Relaxed surfaces of GdRh3 (Pm-3m)

Miller indices refer to the conventional cell with roughly a = 4.0 Å. A slab's termination, or an adsorbate's site, needn't be the most stable one. Unless it was free, the lattice is the bulk crystal's, which may come from another functional.

A (210) slab (12 Gd and 36 Rh atoms, net moment 82.9 μB), relaxed in r2SCAN:
48
Lattice="8.0663 0 0 0 9.0184 0 0 0 26.2021" pbc="T T F"
Rh 7.985 2.992 7.855
Gd 7.982 5.628 8.508
Rh 1.515 1.104 8.616
Rh 6.388 1.105 8.614
Gd 3.95 5.152 8.58
Rh 2.758 8.006 9.054
Rh 5.149 8.005 9.051
Rh 1.822 3.605 9.564
Rh 6.079 3.604 9.563
Rh 7.985 8.185 9.55
Gd 3.951 1.685 10.109
Rh 1.877 6.127 10.425
Rh 6.023 6.126 10.427
Gd 7.984 1.868 10.691
Rh 3.95 4.415 11.198
Rh 1.876 0.045 11.331
Rh 6.026 0.045 11.33
Rh 7.984 4.527 11.41
Gd 3.951 7.23 12.025
Rh 1.997 2.715 12.242
Rh 5.904 2.716 12.242
Gd 7.984 7.208 12.223
Rh 3.951 0.925 12.914
Rh 1.934 5.411 13.1
Rh 5.967 5.411 13.102
Rh 7.984 0.879 13.288
Gd 3.951 3.614 13.979
Rh 1.871 8.106 13.96
Rh 6.03 8.107 13.96
Gd 7.984 3.592 14.177
Rh 3.95 6.295 14.792
Rh 1.993 1.759 14.872
Rh 5.91 1.759 14.871
Rh 7.984 6.407 15.005
Gd 3.951 8.954 15.511
Rh 1.99 4.696 15.775
Rh 5.91 4.695 15.777
Gd 7.984 0.119 16.093
Rh 2.046 7.218 16.639
Rh 5.855 7.217 16.638
Rh 3.952 2.637 16.652
Rh 6.791 2.816 17.149
Rh 1.116 2.818 17.151
Rh 2.355 0.699 17.588
Rh 5.548 0.699 17.586
Gd 7.983 5.67 17.622
Gd 3.949 5.194 17.694
Rh 3.952 7.83 18.347

A (221) slab (8 Gd and 24 Rh atoms, net moment 52.6 μB), relaxed in r2SCAN:
32
Lattice="5.7037 0 0 2.8519 8.5556 0 0 0 26.1351" pbc="T T F"
Rh 5.61 1.18 8.162
Gd 5.615 7.647 8.312
Rh 2.761 7.301 8.557
Rh 4.256 5.24 9.181
Rh 6.97 5.239 9.182
Gd 2.763 2.789 9.463
Rh 5.614 3.017 9.79
Rh 1.298 0.472 10.326
Rh 4.227 0.471 10.329
Rh 5.615 6.737 11.003
Gd 2.763 6.62 11.221
Rh 4.151 4.235 11.735
Rh 7.083 4.234 11.735
Rh 2.766 1.916 12.24
Gd 5.618 1.887 12.452
Rh 4.191 8.08 13.067
Rh 7.043 8.081 13.068
Gd 5.618 5.718 13.683
Rh 2.766 5.689 13.895
Rh 1.379 3.371 14.4
Rh 4.151 3.37 14.4
Gd 2.763 0.985 14.914
Rh 5.615 0.868 15.132
Rh 4.227 7.134 15.806
Rh 7.002 7.133 15.809
Rh 5.614 4.588 16.345
Gd 2.763 4.816 16.672
Rh 1.267 2.366 16.953
Rh 4.256 2.365 16.954
Rh 2.761 0.304 17.578
Gd 8.466 8.514 17.823
Rh 5.61 6.425 17.973

A (111) slab (5 Gd and 15 Rh atoms, net moment 34.9 μB), relaxed in r2SCAN:
20
Lattice="5.7037 0 0 2.8519 4.9396 0 0 0 24.6942" pbc="T T F"
Gd 0 0 7.499
Rh 2.852 0.018 7.836
Rh 1.441 2.461 7.836
Rh 4.262 2.461 7.836
Rh 1.371 0.792 9.991
Rh 4.332 0.792 9.991
Rh 2.852 3.356 9.991
Gd 5.704 3.293 10.087
Gd 2.852 1.647 12.347
Rh 5.704 1.647 12.347
Rh 4.278 4.116 12.347
Rh 7.13 4.116 12.347
Gd 0 0 14.608
Rh 4.332 2.501 14.703
Rh 7.075 2.501 14.703
Rh 5.704 4.877 14.703
Rh 1.441 0.832 16.858
Rh 4.262 0.832 16.858
Rh 2.852 3.275 16.858
Gd 5.704 3.293 17.195

A (211) slab (14 Gd and 42 Rh atoms, net moment 95.5 μB), relaxed in r2SCAN with the first 20 atoms held:
56
Lattice="6.9856 0 0 0 11.4075 0 0 0 26.9057" pbc="T T F"
Rh 4.657 1.426 11.806
Rh 4.657 4.278 11.806
Rh 4.657 7.13 11.806
Rh 4.657 9.982 11.806
Rh 0 0 12.63
Gd 0 2.852 12.63
Rh 0 5.704 12.63
Gd 0 8.556 12.63
Rh 2.329 1.426 13.453
Rh 2.329 4.278 13.453
Rh 2.329 7.13 13.453
Rh 2.329 9.982 13.453
Gd 4.657 0 14.276
Rh 4.657 2.852 14.276
Gd 4.657 5.704 14.276
Rh 4.657 8.556 14.276
Rh 0 1.426 15.099
Rh 0 4.278 15.099
Rh 0 7.13 15.099
Rh 0 9.982 15.099
Rh 3.068 10.614 7.777
Gd 0.188 11.384 7.875
Rh 2.514 6.326 8.429
Rh 2.469 1.506 8.626
Rh 1.752 8.759 8.636
Rh 1.706 3.882 8.689
Gd 4.706 3.001 9.208
Gd 4.64 8.575 9.233
Rh 4.799 0.109 9.418
Rh 4.814 5.816 9.523
Rh 0.139 7.168 9.972
Rh 0.061 1.547 10.093
Rh 6.892 4.455 10.228
Rh 6.941 9.958 10.167
Gd 2.334 11.33 10.917
Rh 2.407 2.815 11.023
Gd 2.347 5.684 11.026
Rh 2.361 8.518 11.101
Rh 2.294 5.669 15.816
Gd 2.314 2.832 15.866
Rh 2.25 11.368 15.874
Gd 2.321 8.478 15.994
Rh 4.745 1.6 16.692
Rh 4.708 7.118 16.73
Rh 4.593 10.103 16.816
Rh 4.518 4.319 16.932
Rh 6.831 2.964 17.37
Rh 6.842 8.669 17.495
Gd 6.933 0.145 17.694
Gd 0.016 5.727 17.678
Rh 2.921 1.052 18.211
Rh 2.928 5.934 18.274
Rh 2.191 10.073 18.284
Rh 2.147 3.507 18.455
Gd 4.481 8.542 19.035
Rh 1.594 7.773 19.129
